Relaxed structures from a DFT study of these cases:
- Sb in place of one Ru atom 1.3 Å below the Al-terminated RuAl(100) surface
- Sb in place of one Ru atom 4.3 Å below the Al-terminated RuAl(100) surface

They can include metastable forms, forms that only their symmetry keeps from distorting, and reference structures, such as a clean host or a free molecule. Many lattices were held, and may come from another functional. Learned potentials proposed many of the starting structures, and made any amorphous part.

A slab (40 Al, 31 Ru and 1 Sb atoms), relaxed in rev-vdW-DF2 with the first 24 atoms held:
72
Lattice="8.4615 0 0 0 8.4615 0 0 0 25.5" pbc="T T F"
Al 0 0 5.5
Al 4.231 0 5.5
Al 2.115 2.115 5.5
Al 6.346 2.115 5.5
Al 0 4.231 5.5
Al 4.231 4.231 5.5
Al 2.115 6.346 5.5
Al 6.346 6.346 5.5
Ru 2.115 0 6.996
Ru 6.346 0 6.996
Ru 0 2.115 6.996
Ru 4.231 2.115 6.996
Ru 2.115 4.231 6.996
Ru 6.346 4.231 6.996
Ru 0 6.346 6.996
Ru 4.231 6.346 6.996
Al 0 0 8.492
Al 4.231 0 8.492
Al 2.115 2.115 8.492
Al 6.346 2.115 8.492
Al 0 4.231 8.492
Al 4.231 4.231 8.492
Al 2.115 6.346 8.492
Al 6.346 6.346 8.492
Ru 2.115 0 9.988
Ru 6.346 0 9.989
Ru 0 2.115 9.99
Ru 4.231 2.115 9.99
Ru 2.115 4.231 9.989
Ru 6.346 4.231 9.974
Ru 0 6.347 9.99
Ru 4.231 6.347 9.99
Al 0.036 0 11.471
Al 4.195 0 11.471
Al 2.115 2.081 11.471
Al 6.346 2.148 11.472
Al 4.263 4.231 11.472
Al 8.43 4.231 11.472
Al 6.346 6.315 11.472
Al 2.115 6.382 11.471
Ru 6.346 0.001 12.877
Ru 2.115 4.232 12.877
Ru 4.234 2.119 12.995
Ru 8.458 2.119 12.995
Ru 6.346 4.232 13.018
Ru 4.234 6.343 12.996
Ru 8.459 6.343 12.996
Ru 2.115 0.001 13.103
Al 4.427 0.001 14.351
Al 8.266 0.001 14.351
Al 6.346 2.096 14.448
Al 2.115 2.313 14.352
Al 0.021 4.232 14.449
Al 4.21 4.232 14.449
Al 2.116 6.152 14.352
Al 6.346 6.369 14.448
Sb 2.115 0.003 15.835
Ru 6.346 4.233 16.003
Ru 6.346 0.002 16.067
Ru 0.092 2.026 16.099
Ru 4.139 2.026 16.099
Ru 2.116 4.233 16.067
Ru 0.092 6.44 16.099
Ru 4.139 6.439 16.098
Al 6.346 2.142 17.261
Al 4.255 4.233 17.261
Al 8.438 4.233 17.261
Al 6.346 6.325 17.261
Al 4.371 0.002 17.595
Al 8.322 0.002 17.595
Al 2.115 2.258 17.595
Al 2.116 6.209 17.595

A slab (40 Al, 31 Ru and 1 Sb atoms), relaxed in rev-vdW-DF2 with the first 24 atoms held:
72
Lattice="8.4615 0 0 0 8.4615 0 0 0 25.5" pbc="T T F"
Al 0 0 5.5
Al 4.231 0 5.5
Al 2.115 2.115 5.5
Al 6.346 2.115 5.5
Al 0 4.231 5.5
Al 4.231 4.231 5.5
Al 2.115 6.346 5.5
Al 6.346 6.346 5.5
Ru 2.115 0 6.996
Ru 6.346 0 6.996
Ru 0 2.115 6.996
Ru 4.231 2.115 6.996
Ru 2.115 4.231 6.996
Ru 6.346 4.231 6.996
Ru 0 6.346 6.996
Ru 4.231 6.346 6.996
Al 0 0 8.492
Al 4.231 0 8.492
Al 2.115 2.115 8.492
Al 6.346 2.115 8.492
Al 0 4.231 8.492
Al 4.231 4.231 8.492
Al 2.115 6.346 8.492
Al 6.346 6.346 8.492
Ru 2.115 0 9.98
Ru 6.346 0 9.985
Ru 4.233 2.117 9.985
Ru 8.46 2.117 9.985
Ru 2.115 4.231 9.985
Ru 6.346 4.231 9.985
Ru 4.233 6.345 9.985
Ru 8.46 6.344 9.985
Al 4.238 0 11.464
Al 8.454 0 11.464
Al 2.115 2.123 11.464
Al 6.346 2.127 11.483
Al 4.243 4.231 11.483
Al 8.45 4.231 11.483
Al 2.115 6.339 11.464
Al 6.346 6.335 11.483
Ru 6.346 0 12.948
Ru 2.115 4.231 12.948
Ru 2.115 0 12.958
Ru 0.02 2.096 12.974
Ru 4.211 2.096 12.974
Ru 6.347 4.231 12.997
Ru 0.019 6.366 12.974
Ru 4.211 6.366 12.974
Al 6.346 2.091 14.432
Al 0.025 4.232 14.432
Al 4.206 4.231 14.432
Al 6.346 6.371 14.432
Al 4.246 0.001 14.463
Al 8.447 0.001 14.462
Al 2.116 2.131 14.463
Al 2.115 6.331 14.462
Ru 0.007 2.11 15.963
Ru 4.225 2.11 15.963
Ru 6.346 4.232 16.018
Ru 0.007 6.354 15.963
Ru 4.225 6.354 15.962
Ru 6.346 0.001 16.055
Ru 2.115 4.232 16.055
Al 0.114 0.001 17.271
Al 4.119 0.001 17.271
Al 2.116 2.004 17.271
Al 6.347 2.104 17.266
Al 0.012 4.232 17.266
Al 4.219 4.232 17.266
Al 6.347 6.359 17.266
Al 2.116 6.461 17.27
Sb 2.12 0.002 19.258

A slab (40 Al, 31 Ru and 1 Sb atoms), relaxed in rev-vdW-DF2 with the first 24 atoms held:
72
Lattice="8.4615 0 0 0 8.4615 0 0 0 25.5" pbc="T T F"
Al 0 0 5.5
Al 4.231 0 5.5
Al 2.115 2.115 5.5
Al 6.346 2.115 5.5
Al 0 4.231 5.5
Al 4.231 4.231 5.5
Al 2.115 6.346 5.5
Al 6.346 6.346 5.5
Ru 2.115 0 6.996
Ru 6.346 0 6.996
Ru 0 2.115 6.996
Ru 4.231 2.115 6.996
Ru 2.115 4.231 6.996
Ru 6.346 4.231 6.996
Ru 0 6.346 6.996
Ru 4.231 6.346 6.996
Al 0 0 8.492
Al 4.231 0 8.492
Al 2.115 2.115 8.492
Al 6.346 2.115 8.492
Al 0 4.231 8.492
Al 4.231 4.231 8.492
Al 2.115 6.346 8.492
Al 6.346 6.346 8.492
Ru 0 2.116 9.926
Ru 4.231 6.346 9.926
Ru 2.118 0.003 10.004
Ru 6.343 0.003 10.004
Ru 4.231 2.116 10.007
Ru 2.118 4.228 10.004
Ru 6.343 4.228 10.004
Ru 0 6.346 10.091
Al 0 0.168 11.392
Al 0 4.064 11.392
Al 2.283 6.346 11.392
Al 6.178 6.347 11.392
Al 4.231 0.012 11.521
Al 2.126 2.116 11.52
Al 6.335 2.116 11.521
Al 4.231 4.22 11.52
Ru -0.001 2.116 13.022
Ru 4.23 2.116 13.03
Ru 2.045 4.301 13.03
Ru 6.416 4.302 13.03
Sb 0 6.347 12.991
Ru 4.23 6.347 13.022
Ru 2.045 8.392 13.03
Ru 6.416 8.392 13.03
Al 4.23 0.007 14.505
Al 2.121 2.116 14.505
Al 6.339 2.117 14.505
Al 4.23 4.226 14.505
Al 0 0.185 14.627
Al 0 4.048 14.626
Al 2.3 6.347 14.626
Al 6.161 6.347 14.626
Ru 0 6.348 15.921
Ru 4.23 2.116 16.08
Ru 2.106 4.241 16.106
Ru 6.354 4.241 16.105
Ru 2.106 8.454 16.106
Ru 6.354 8.455 16.105
Ru 8.46 2.117 16.201
Ru 4.23 6.348 16.201
Al 4.23 0.021 17.364
Al 2.135 2.117 17.363
Al 6.325 2.117 17.364
Al 4.23 4.212 17.363
Al -0.001 4.283 17.372
Al 2.064 6.348 17.373
Al 6.395 6.348 17.372
Al 8.461 8.413 17.372
